Relaxed structures from a DFT study of As substituting for Si at the Σ5 (210)[001] symmetric tilt grain boundary in fluorite NiSi2

They can include metastable forms and reference structures, such as a clean host or a free molecule. Learned potentials proposed many of the starting structures, and made any amorphous part.

A periodic cell (AsNi84Si167), relaxed in r2SCAN with the first 42 atoms held:
252
Lattice="10.7722 0 0 5.3861 12.0437 0 0 0 25.7388" pbc="T T T"
Si 12.147 4.046 0.102
Si 4.014 4.057 0.12
Ni 2.696 5.966 0.09
Si 9.455 10.068 0.102
Si 12.093 10.079 0.12
Ni 10.775 11.988 0.09
Si 9.263 4.115 0.163
Si 6.57 10.136 0.163
Si 6.797 3.93 0.279
Si 14.876 9.952 0.279
Ni 10.621 0.058 0.409
Ni 7.928 6.08 0.409
Si 1.195 1.73 1.262
Si 4.316 1.717 1.298
Si 9.155 1.817 1.287
Si 12.395 7.739 1.298
Si 6.462 7.84 1.287
Si 9.274 7.751 1.262
Ni 6.696 1.787 1.36
Ni 4.003 7.809 1.36
Ni 10.716 3.628 1.915
Ni 8.023 9.65 1.915
Ni 5.268 3.761 1.99
Ni 13.347 9.783 1.99
Si 3.988 5.501 23.761
Si 6.817 5.533 23.784
Si 9.336 5.643 23.813
Si 12.13 5.596 23.805
Si 12.068 11.523 23.761
Si 9.437 11.618 23.805
Si 14.896 11.555 23.784
Si 6.643 11.665 23.813
Ni 5.478 3.757 24.126
Ni 10.667 3.772 24.136
Ni 7.974 9.794 24.136
Ni 13.557 9.779 24.126
Si 9.615 1.795 24.716
Si 6.922 7.817 24.716
Si 6.573 1.77 24.83
Si 3.88 7.792 24.83
Si 2.765 2.062 25.245
Si 10.844 8.084 25.245
Si 12.137 5.444 2.304
Si 3.982 5.64 2.288
Si 9.444 11.467 2.305
Si 12.061 11.663 2.288
Si 6.718 5.473 2.422
Si 9.37 5.472 2.357
Si 6.677 11.494 2.357
Si 14.797 11.496 2.421
Ni 2.698 1.209 3.012
Ni 10.778 7.231 3.011
Ni 8.149 1.216 3.223
Ni 5.455 7.239 3.219
Si 6.713 2.992 3.596
Si 12.109 3.007 3.645
Si 9.418 9.031 3.643
Si 14.792 9.016 3.595
Si 4.007 3.028 3.689
Si 9.449 3.016 3.733
Si 6.754 9.04 3.731
Si 12.085 9.052 3.689
Ni 2.652 4.865 4.139
Ni 10.733 10.89 4.142
Ni 8.099 4.839 4.195
Ni 5.404 10.863 4.195
Si 1.38 0.587 4.832
Si 4.02 0.607 4.829
Si 9.459 6.608 4.83
Si 12.099 6.628 4.826
Si 6.725 0.578 4.878
Si 9.457 0.575 4.907
Si 4.029 6.6 4.869
Si 6.766 6.598 4.897
Ni 5.374 2.381 5.482
Ni 10.829 2.379 5.497
Ni 8.136 8.403 5.492
Ni 13.451 8.404 5.48
Si 4.021 4.215 5.98
Si 6.739 4.183 5.992
Si 9.447 4.198 6.005
Si 12.144 4.221 5.994
Si 6.755 10.223 6.002
Si 9.449 10.245 5.993
Si 12.1 10.238 5.983
Si 14.817 10.206 5.991
Ni 10.788 5.99 6.633
Ni 8.095 12.013 6.637
Ni 5.381 5.962 6.663
Ni 13.46 11.98 6.684
Si 9.439 1.734 7.246
Si 6.744 7.753 7.236
Si 1.372 1.754 7.265
Si 4.055 1.767 7.285
Si 6.729 1.751 7.275
Si 4.038 7.771 7.267
Si 9.45 7.776 7.258
Si 12.131 7.789 7.28
Ni 5.412 9.59 7.749
Ni 2.704 3.598 7.766
Ni 8.102 3.566 7.755
Ni 10.777 9.621 7.764
Si 9.448 5.358 8.421
Si 12.121 5.374 8.429
Si 6.755 11.382 8.425
Si 9.425 11.399 8.437
Si 4.071 5.342 8.488
Si 6.726 5.319 8.457
Si 14.813 11.337 8.472
Si 12.14 11.363 8.506
Ni 10.78 1.096 9.029
Ni 8.081 7.115 9.015
Ni 5.394 1.119 9.077
Ni 13.477 7.136 9.065
Si 9.454 2.926 9.54
Si 6.763 8.943 9.532
Si 9.403 8.985 9.546
Si 6.768 2.937 9.635
Si 1.334 2.967 9.552
Si 4.032 2.973 9.635
Si 4.083 8.949 9.613
Si 12.101 8.986 9.616
Ni 10.781 4.754 10.235
Ni 8.083 10.774 10.242
Ni 5.42 4.711 10.259
Ni 13.501 10.733 10.265
Si 6.712 0.448 10.924
Si 9.513 0.406 10.923
Si 1.267 0.493 10.917
Si 4.078 0.527 10.892
Si 4.02 6.442 10.921
Si 6.821 6.398 10.928
Si 9.335 6.507 10.897
Si 12.17 6.543 10.879
Ni 10.668 8.281 11.247
Ni 2.596 2.275 11.256
Ni 8.18 2.264 11.268
Ni 5.488 8.264 11.254
Si 9.231 4.237 11.845
Si 6.527 10.243 11.841
Si 12.275 4.259 11.959
Si 9.586 10.275 11.956
Si 5.309 3.966 12.373
As 13.399 9.946 12.465
Ni 5.374 0.064 12.953
Si 9.594 1.911 13.028
Si 4.062 1.972 12.989
Si 6.699 1.983 12.971
Ni 13.461 6.099 12.962
Si 4.081 7.933 12.986
Si 6.892 7.928 13.024
Si 12.077 7.923 12.998
Si 1.278 2.095 13.148
Si 9.358 8.117 13.147
Ni 8.23 5.973 13.284
Ni 5.548 11.975 13.268
Si 9.709 4.208 14.148
Si 6.884 4.295 14.127
Si 7.044 10.217 14.138
Ni 12.159 4.246 14.227
Si 3.762 4.312 14.166
Ni 9.454 10.262 14.224
Si 15.03 10.316 14.191
Si 11.787 10.353 14.232
Ni 8.142 2.402 14.78
Ni 5.459 8.412 14.796
Ni 2.808 2.267 14.857
Ni 10.88 8.29 14.869
Si 4.094 0.388 15.161
Si 6.726 0.593 15.179
Si 9.482 0.56 15.226
Si 12.175 6.406 15.174
Si 4.028 6.594 15.198
Si 6.798 6.567 15.233
Si 1.363 0.549 15.289
Si 9.436 6.57 15.297
Ni 5.385 4.811 15.885
Ni 13.465 10.838 15.889
Ni 10.703 4.806 16.091
Ni 8.01 10.828 16.093
Si 1.366 3.03 16.468
Si 6.745 3.017 16.516
Si 4.051 9.032 16.526
Si 9.439 9.051 16.481
Si 4.073 2.993 16.561
Si 9.404 3.008 16.606
Si 6.718 9.028 16.614
Si 12.155 9.014 16.569
Ni 5.429 1.156 17.01
Ni 13.505 7.178 17.019
Ni 10.752 1.182 17.066
Ni 8.06 7.2 17.078
Si 4.06 5.412 17.704
Si 6.699 5.432 17.71
Si 12.127 5.441 17.749
Si 12.139 11.438 17.707
Si 9.438 11.465 17.745
Si 14.779 11.459 17.712
Si 9.393 5.442 17.777
Si 6.698 11.467 17.773
Ni 2.706 3.638 18.355
Ni 8.021 3.639 18.373
Ni 5.328 9.663 18.375
Ni 10.786 9.661 18.358
Si 1.339 1.837 18.864
Si 4.058 1.805 18.854
Si 6.706 1.798 18.871
Si 9.404 1.82 18.878
Si 4.014 7.82 18.877
Si 6.709 7.841 18.883
Si 12.136 7.825 18.861
Si 9.421 7.857 18.871
Ni 8.061 0.03 19.514
Ni 2.697 0.059 19.539
Ni 5.367 6.05 19.512
Ni 10.777 6.079 19.544
Si 6.705 4.265 20.14
Si 9.412 4.288 20.119
Si 12.121 4.268 20.148
Si 6.721 10.312 20.119
Si 9.427 10.292 20.148
Si 14.784 10.288 20.142
Si 4.02 4.252 20.163
Si 12.101 10.275 20.165
Ni 5.372 2.42 20.642
Ni 10.748 2.452 20.626
Ni 13.452 8.442 20.646
Ni 8.055 8.475 20.628
Si 6.727 0.644 21.311
Si 1.35 0.701 21.334
Si 9.402 0.663 21.3
Si 4.033 6.664 21.311
Si 6.709 6.683 21.299
Si 9.428 6.722 21.336
Si 4.006 0.676 21.369
Si 12.086 6.697 21.371
Ni 8.073 4.926 21.902
Ni 5.381 10.949 21.902
Ni 2.677 4.902 21.951
Ni 10.756 10.926 21.951
Si 6.744 3.057 22.426
Si 9.397 3.098 22.411
Si 6.703 9.12 22.411
Si 14.824 9.08 22.428
Si 4.041 3.05 22.51
Si 12.079 3.086 22.509
Si 9.386 9.109 22.509
Si 12.12 9.072 22.512
Ni 2.654 1.31 23.136
Ni 8.07 1.269 23.112
Ni 5.377 7.29 23.111
Ni 10.733 7.332 23.136

A periodic cell (AsNi84Si167), relaxed in r2SCAN with the first 42 atoms held:
252
Lattice="10.7722 0 0 5.3861 12.0437 0 0 0 25.7388" pbc="T T T"
Si 12.147 4.046 0.102
Si 4.014 4.057 0.12
Ni 2.696 5.966 0.09
Si 9.455 10.068 0.102
Si 12.093 10.079 0.12
Ni 10.775 11.988 0.09
Si 9.263 4.115 0.163
Si 6.57 10.136 0.163
Si 6.797 3.93 0.279
Si 14.876 9.952 0.279
Ni 10.621 0.058 0.409
Ni 7.928 6.08 0.409
Si 1.195 1.73 1.262
Si 4.316 1.717 1.298
Si 9.155 1.817 1.287
Si 12.395 7.739 1.298
Si 6.462 7.84 1.287
Si 9.274 7.751 1.262
Ni 6.696 1.787 1.36
Ni 4.003 7.809 1.36
Ni 10.716 3.628 1.915
Ni 8.023 9.65 1.915
Ni 5.268 3.761 1.99
Ni 13.347 9.783 1.99
Si 3.988 5.501 23.761
Si 6.817 5.533 23.784
Si 9.336 5.643 23.813
Si 12.13 5.596 23.805
Si 12.068 11.523 23.761
Si 9.437 11.618 23.805
Si 14.896 11.555 23.784
Si 6.643 11.665 23.813
Ni 5.478 3.757 24.126
Ni 10.667 3.772 24.136
Ni 7.974 9.794 24.136
Ni 13.557 9.779 24.126
Si 9.615 1.795 24.716
Si 6.922 7.817 24.716
Si 6.573 1.77 24.83
Si 3.88 7.792 24.83
Si 2.765 2.062 25.245
Si 10.844 8.084 25.245
Si 12.138 5.443 2.301
Si 3.98 5.639 2.285
Si 9.444 11.464 2.306
Si 12.062 11.663 2.288
Si 6.718 5.472 2.419
Si 9.37 5.471 2.355
Si 6.677 11.492 2.357
Si 14.796 11.496 2.421
Ni 2.698 1.206 3.013
Ni 10.78 7.228 3.009
Ni 8.149 1.218 3.219
Ni 5.453 7.236 3.215
Si 6.711 2.99 3.596
Si 12.109 3.004 3.645
Si 9.422 9.031 3.631
Si 14.79 9.012 3.595
Si 4.007 3.024 3.688
Si 9.451 3.013 3.733
Si 6.749 9.041 3.72
Si 12.086 9.047 3.689
Ni 2.652 4.861 4.135
Ni 10.735 10.886 4.142
Ni 8.099 4.837 4.194
Ni 5.402 10.861 4.194
Si 1.382 0.581 4.833
Si 4.019 0.601 4.83
Si 9.46 6.606 4.826
Si 12.102 6.623 4.824
Si 6.725 0.577 4.871
Si 9.459 0.576 4.899
Si 4.025 6.596 4.864
Si 6.763 6.594 4.891
Ni 5.371 2.374 5.483
Ni 10.833 2.372 5.5
Ni 8.137 8.409 5.465
Ni 13.451 8.399 5.482
Si 4.015 4.206 5.978
Si 6.739 4.176 5.988
Si 9.448 4.19 5.999
Si 12.149 4.214 5.993
Si 6.752 10.217 5.999
Si 9.453 10.24 5.993
Si 12.105 10.237 5.981
Si 14.811 10.206 5.986
Ni 10.796 5.981 6.629
Ni 8.095 12.003 6.64
Ni 5.37 5.951 6.657
Ni 13.462 11.986 6.667
Si 9.445 1.724 7.249
Si 6.723 7.762 7.188
Si 9.467 7.784 7.214
Si 1.372 1.744 7.271
Si 6.727 1.743 7.274
Si 4.055 1.758 7.289
Si 4.03 7.76 7.274
Si 12.137 7.78 7.288
Ni 5.398 9.58 7.743
Ni 2.703 3.589 7.77
Ni 8.105 3.557 7.752
Ni 10.792 9.616 7.763
Si 6.725 5.31 8.436
Si 9.453 5.347 8.404
Si 12.126 5.364 8.43
Si 6.753 11.364 8.425
Si 9.429 11.387 8.436
Si 4.066 5.337 8.494
Si 14.801 11.331 8.458
Si 12.15 11.363 8.492
Ni 8.075 7.136 8.918
Ni 10.782 1.066 9.036
Ni 5.394 1.1 9.08
Ni 13.472 7.133 9.085
Si 9.462 2.891 9.534
Si 6.749 8.933 9.517
Si 9.412 8.984 9.53
Si 1.335 2.939 9.559
Si 6.768 2.913 9.626
Si 4.041 2.962 9.635
Si 4.059 8.962 9.626
Si 12.108 8.99 9.646
Ni 10.803 4.735 10.229
Ni 8.082 10.753 10.237
Ni 5.434 4.701 10.257
Ni 13.492 10.746 10.272
Si 9.347 6.553 10.727
Si 6.804 6.457 10.806
Si 6.704 0.425 10.944
Si 9.522 0.377 10.945
Si 1.277 0.474 10.928
Si 4.08 0.501 10.896
Si 4.022 6.42 10.942
Si 12.167 6.531 10.9
Ni 5.467 8.259 11.243
Ni 8.172 2.233 11.286
Ni 2.615 2.26 11.262
Ni 10.653 8.262 11.258
Si 6.563 10.191 11.841
Si 12.37 4.267 11.949
As 9.06 4.405 11.857
Si 9.553 10.242 11.971
Si 5.332 3.969 12.386
Si 13.389 9.961 12.371
Ni 5.36 0.027 12.957
Si 9.637 1.814 13.031
Si 4.072 1.965 12.997
Si 6.665 1.953 12.985
Ni 13.488 6.096 13.005
Si 6.839 7.905 13.041
Si 4.032 7.997 12.975
Si 12.13 7.979 12.99
Si 1.253 2.111 13.139
Si 9.397 8.095 13.194
Ni 5.596 11.881 13.247
Ni 8.182 6.097 13.623
Si 14.953 10.296 14.137
Si 9.721 4.226 14.174
Ni 12.137 4.241 14.207
Si 3.766 4.293 14.173
Si 6.867 4.313 14.183
Si 7.038 10.167 14.162
Ni 9.458 10.229 14.237
Si 11.853 10.329 14.172
Ni 8.169 2.408 14.741
Ni 5.419 8.424 14.817
Ni 2.798 2.254 14.851
Ni 10.932 8.3 14.891
Si 4.091 0.371 15.159
Si 9.505 0.541 15.208
Si 6.722 0.592 15.171
Si 12.186 6.4 15.173
Si 4.023 6.595 15.186
Si 1.362 0.53 15.279
Si 6.735 6.598 15.338
Si 9.499 6.596 15.405
Ni 5.352 4.798 15.914
Ni 13.465 10.862 15.884
Ni 10.744 4.793 16.128
Ni 8.013 10.82 16.1
Si 1.379 3.011 16.481
Si 6.751 3.01 16.498
Si 9.451 9.047 16.483
Si 14.81 9.051 16.534
Si 4.051 2.983 16.569
Si 9.412 3.006 16.594
Si 6.714 9.023 16.62
Si 12.177 9.035 16.584
Ni 5.428 1.158 16.999
Ni 13.511 7.18 17.028
Ni 10.754 1.173 17.06
Ni 8.065 7.215 17.132
Si 4.046 5.406 17.724
Si 6.699 5.432 17.717
Si 12.138 11.444 17.704
Si 9.44 11.465 17.746
Si 14.781 11.457 17.713
Si 9.398 5.438 17.785
Si 12.149 5.44 17.773
Si 6.7 11.463 17.775
Ni 2.706 3.627 18.377
Ni 8.021 3.635 18.36
Ni 5.329 9.662 18.381
Ni 10.791 9.663 18.363
Si 1.335 1.831 18.868
Si 4.065 1.801 18.857
Si 6.705 1.796 18.866
Si 9.405 1.817 18.871
Si 4.02 7.819 18.882
Si 6.707 7.849 18.911
Si 12.136 7.825 18.866
Si 9.429 7.866 18.901
Ni 8.06 0.029 19.512
Ni 2.7 0.058 19.539
Ni 5.37 6.047 19.519
Ni 10.778 6.078 19.551
Si 6.709 4.26 20.137
Si 9.411 4.284 20.117
Si 6.724 10.312 20.123
Si 14.781 10.288 20.144
Si 4.025 4.248 20.171
Si 12.118 4.264 20.156
Si 9.428 10.292 20.152
Si 12.105 10.276 20.169
Ni 5.378 2.416 20.645
Ni 10.742 2.447 20.627
Ni 13.453 8.441 20.648
Ni 8.057 8.482 20.65
Si 6.73 0.642 21.312
Si 1.351 0.701 21.334
Si 9.399 0.661 21.301
Si 4.033 6.663 21.315
Si 6.713 6.684 21.304
Si 9.428 6.723 21.341
Si 4.007 0.675 21.37
Si 12.089 6.696 21.377
Ni 8.074 4.924 21.9
Ni 5.38 10.95 21.901
Ni 2.678 4.9 21.953
Ni 10.758 10.925 21.952
Si 6.745 3.056 22.428
Si 9.396 3.096 22.411
Si 6.7 9.123 22.419
Si 14.825 9.08 22.429
Si 4.044 3.048 22.511
Si 12.077 3.084 22.509
Si 9.389 9.111 22.518
Si 12.12 9.073 22.514
Ni 2.654 1.309 23.136
Ni 8.07 1.268 23.113
Ni 5.377 7.29 23.112
Ni 10.734 7.332 23.138

A periodic cell (AsNi84Si167), relaxed in r2SCAN with the first 42 atoms held:
252
Lattice="10.7722 0 0 5.3861 12.0437 0 0 0 25.7388" pbc="T T T"
Si 12.147 4.046 0.102
Si 4.014 4.057 0.12
Ni 2.696 5.966 0.09
Si 9.455 10.068 0.102
Si 12.093 10.079 0.12
Ni 10.775 11.988 0.09
Si 9.263 4.115 0.163
Si 6.57 10.136 0.163
Si 6.797 3.93 0.279
Si 14.876 9.952 0.279
Ni 10.621 0.058 0.409
Ni 7.928 6.08 0.409
Si 1.195 1.73 1.262
Si 4.316 1.717 1.298
Si 9.155 1.817 1.287
Si 12.395 7.739 1.298
Si 6.462 7.84 1.287
Si 9.274 7.751 1.262
Ni 6.696 1.787 1.36
Ni 4.003 7.809 1.36
Ni 10.716 3.628 1.915
Ni 8.023 9.65 1.915
Ni 5.268 3.761 1.99
Ni 13.347 9.783 1.99
Si 3.988 5.501 23.761
Si 6.817 5.533 23.784
Si 9.336 5.643 23.813
Si 12.13 5.596 23.805
Si 12.068 11.523 23.761
Si 9.437 11.618 23.805
Si 14.896 11.555 23.784
Si 6.643 11.665 23.813
Ni 5.478 3.757 24.126
Ni 10.667 3.772 24.136
Ni 7.974 9.794 24.136
Ni 13.557 9.779 24.126
Si 9.615 1.795 24.716
Si 6.922 7.817 24.716
Si 6.573 1.77 24.83
Si 3.88 7.792 24.83
Si 2.765 2.062 25.245
Si 10.844 8.084 25.245
Si 12.137 5.445 2.303
Si 3.982 5.641 2.288
Si 9.444 11.466 2.305
Si 12.062 11.662 2.289
Si 6.719 5.473 2.424
Si 9.37 5.472 2.359
Si 6.678 11.494 2.356
Si 14.798 11.495 2.421
Ni 2.699 1.21 3.013
Ni 10.778 7.23 3.012
Ni 8.15 1.217 3.22
Ni 5.456 7.239 3.22
Si 6.714 2.993 3.596
Si 12.11 3.008 3.646
Si 9.418 9.029 3.644
Si 14.792 9.015 3.596
Si 4.008 3.029 3.69
Si 9.449 3.017 3.735
Si 6.757 9.038 3.733
Si 12.086 9.05 3.69
Ni 2.653 4.868 4.138
Ni 10.733 10.888 4.141
Ni 8.1 4.84 4.199
Ni 5.407 10.862 4.194
Si 1.38 0.587 4.831
Si 4.022 0.608 4.828
Si 9.463 6.608 4.835
Si 12.101 6.629 4.83
Si 6.725 0.578 4.872
Si 9.46 0.576 4.901
Si 4.031 6.601 4.873
Si 6.766 6.597 4.902
Ni 5.378 2.382 5.482
Ni 10.828 2.38 5.501
Ni 8.139 8.401 5.496
Ni 13.453 8.404 5.485
Si 4.022 4.215 5.979
Si 6.742 4.184 5.997
Si 9.448 4.2 6.01
Si 12.146 4.223 5.993
Si 6.757 10.221 6.003
Si 9.451 10.244 5.995
Si 12.101 10.239 5.983
Si 14.82 10.207 5.99
Ni 10.792 5.99 6.64
Ni 8.097 12.014 6.635
Ni 5.381 5.959 6.67
Ni 13.463 11.985 6.667
Si 9.437 1.732 7.25
Si 6.746 7.751 7.241
Si 1.37 1.749 7.263
Si 4.061 1.766 7.284
Si 6.737 1.753 7.274
Si 4.04 7.772 7.275
Si 9.454 7.776 7.264
Si 12.136 7.79 7.289
Ni 5.413 9.586 7.747
Ni 2.707 3.596 7.761
Ni 8.105 3.571 7.766
Ni 10.782 9.623 7.769
Si 9.451 5.361 8.428
Si 12.125 5.373 8.439
Si 6.756 11.378 8.421
Si 9.431 11.405 8.434
Si 4.069 5.344 8.499
Si 6.725 5.322 8.469
Si 14.807 11.334 8.461
Si 12.154 11.368 8.494
Ni 10.771 1.075 9.03
Ni 8.085 7.122 9.026
Ni 5.41 1.115 9.075
Ni 13.484 7.146 9.083
Si 1.326 2.932 9.524
Si 6.768 8.959 9.53
Si 9.404 9.001 9.549
Si 6.771 2.936 9.644
Si 9.456 2.912 9.552
Si 4.045 2.964 9.619
Si 4.085 8.961 9.635
Si 12.107 9.005 9.635
Ni 10.76 4.748 10.24
Ni 8.086 10.801 10.243
Ni 5.411 4.709 10.273
Ni 13.502 10.735 10.264
Si 12.14 6.601 10.849
Si 6.727 0.425 10.937
Si 1.253 0.499 10.936
Si 4.107 0.525 10.895
Si 6.821 6.395 10.938
Si 9.337 6.51 10.905
Si 9.51 0.378 10.954
Si 4.036 6.463 10.95
Ni 8.18 2.249 11.28
Ni 2.624 2.262 11.252
Ni 5.51 8.275 11.253
Ni 10.655 8.297 11.256
Si 6.558 10.237 11.847
Si 9.149 4.256 11.854
As 12.37 4.332 11.981
Si 9.562 10.277 11.969
Si 5.312 3.953 12.384
Si 13.385 9.969 12.366
Ni 5.392 0.039 12.963
Si 4.084 1.947 12.996
Si 9.613 1.925 13.033
Si 6.699 1.972 12.977
Si 6.881 7.939 13.037
Si 4.051 8.032 12.969
Si 12.142 7.981 12.987
Si 1.266 2.034 13.147
Ni 2.782 6.151 13.142
Si 9.363 8.112 13.156
Ni 5.542 11.933 13.249
Ni 8.204 5.994 13.317
Si 6.883 4.291 14.137
Si 14.95 10.307 14.135
Si 9.681 4.212 14.159
Si 3.805 4.288 14.215
Si 7.022 10.215 14.159
Ni 9.459 10.253 14.235
Si 11.849 10.321 14.169
Ni 12.17 4.232 14.284
Ni 2.806 2.252 14.842
Ni 8.137 2.393 14.782
Ni 5.455 8.432 14.801
Ni 10.889 8.287 14.863
Si 4.101 0.379 15.159
Si 9.485 0.547 15.216
Si 6.717 0.576 15.176
Si 12.175 6.419 15.196
Si 4.043 6.61 15.197
Si 6.778 6.576 15.243
Si 1.353 0.536 15.28
Si 9.44 6.575 15.304
Ni 5.395 4.806 15.904
Ni 13.459 10.834 15.885
Ni 10.691 4.808 16.096
Ni 8.013 10.833 16.096
Si 1.365 3.031 16.459
Si 6.75 3.008 16.525
Si 4.048 9.038 16.521
Si 9.443 9.052 16.471
Si 4.068 2.985 16.555
Si 9.401 3.003 16.607
Si 6.717 9.034 16.616
Si 12.156 9.01 16.563
Ni 5.426 1.156 17.011
Ni 13.511 7.179 17.03
Ni 10.752 1.178 17.06
Ni 8.058 7.205 17.077
Si 4.059 5.412 17.706
Si 6.706 5.431 17.716
Si 12.128 5.441 17.745
Si 12.136 11.436 17.701
Si 9.438 11.463 17.749
Si 14.777 11.456 17.706
Si 9.387 5.444 17.78
Si 6.699 11.466 17.775
Ni 2.705 3.636 18.348
Ni 8.025 3.636 18.38
Ni 5.327 9.664 18.375
Ni 10.787 9.657 18.354
Si 1.338 1.835 18.86
Si 4.057 1.803 18.855
Si 6.705 1.797 18.87
Si 9.406 1.816 18.876
Si 4.016 7.822 18.881
Si 6.707 7.843 18.883
Si 12.138 7.826 18.863
Si 9.421 7.858 18.871
Ni 8.06 0.029 19.509
Ni 2.697 0.058 19.541
Ni 5.369 6.05 19.514
Ni 10.777 6.079 19.541
Si 6.705 4.263 20.142
Si 9.416 4.287 20.122
Si 12.121 4.267 20.144
Si 6.72 10.312 20.12
Si 9.427 10.29 20.146
Si 14.782 10.288 20.141
Si 4.02 4.251 20.158
Si 12.101 10.274 20.162
Ni 5.371 2.419 20.642
Ni 10.75 2.45 20.626
Ni 13.452 8.444 20.649
Ni 8.055 8.475 20.628
Si 6.727 0.643 21.309
Si 1.351 0.7 21.335
Si 9.402 0.661 21.298
Si 4.034 6.664 21.311
Si 6.711 6.683 21.301
Si 9.428 6.722 21.335
Si 4.006 0.676 21.37
Si 12.086 6.697 21.37
Ni 2.677 4.902 21.948
Ni 8.074 4.925 21.903
Ni 5.38 10.948 21.901
Ni 10.756 10.925 21.949
Si 6.744 3.057 22.426
Si 9.398 3.096 22.41
Si 6.703 9.12 22.411
Si 14.824 9.079 22.428
Si 4.041 3.05 22.51
Si 12.079 3.086 22.508
Si 9.386 9.109 22.509
Si 12.12 9.072 22.512
Ni 2.654 1.31 23.137
Ni 8.07 1.269 23.11
Ni 5.377 7.29 23.111
Ni 10.733 7.331 23.136
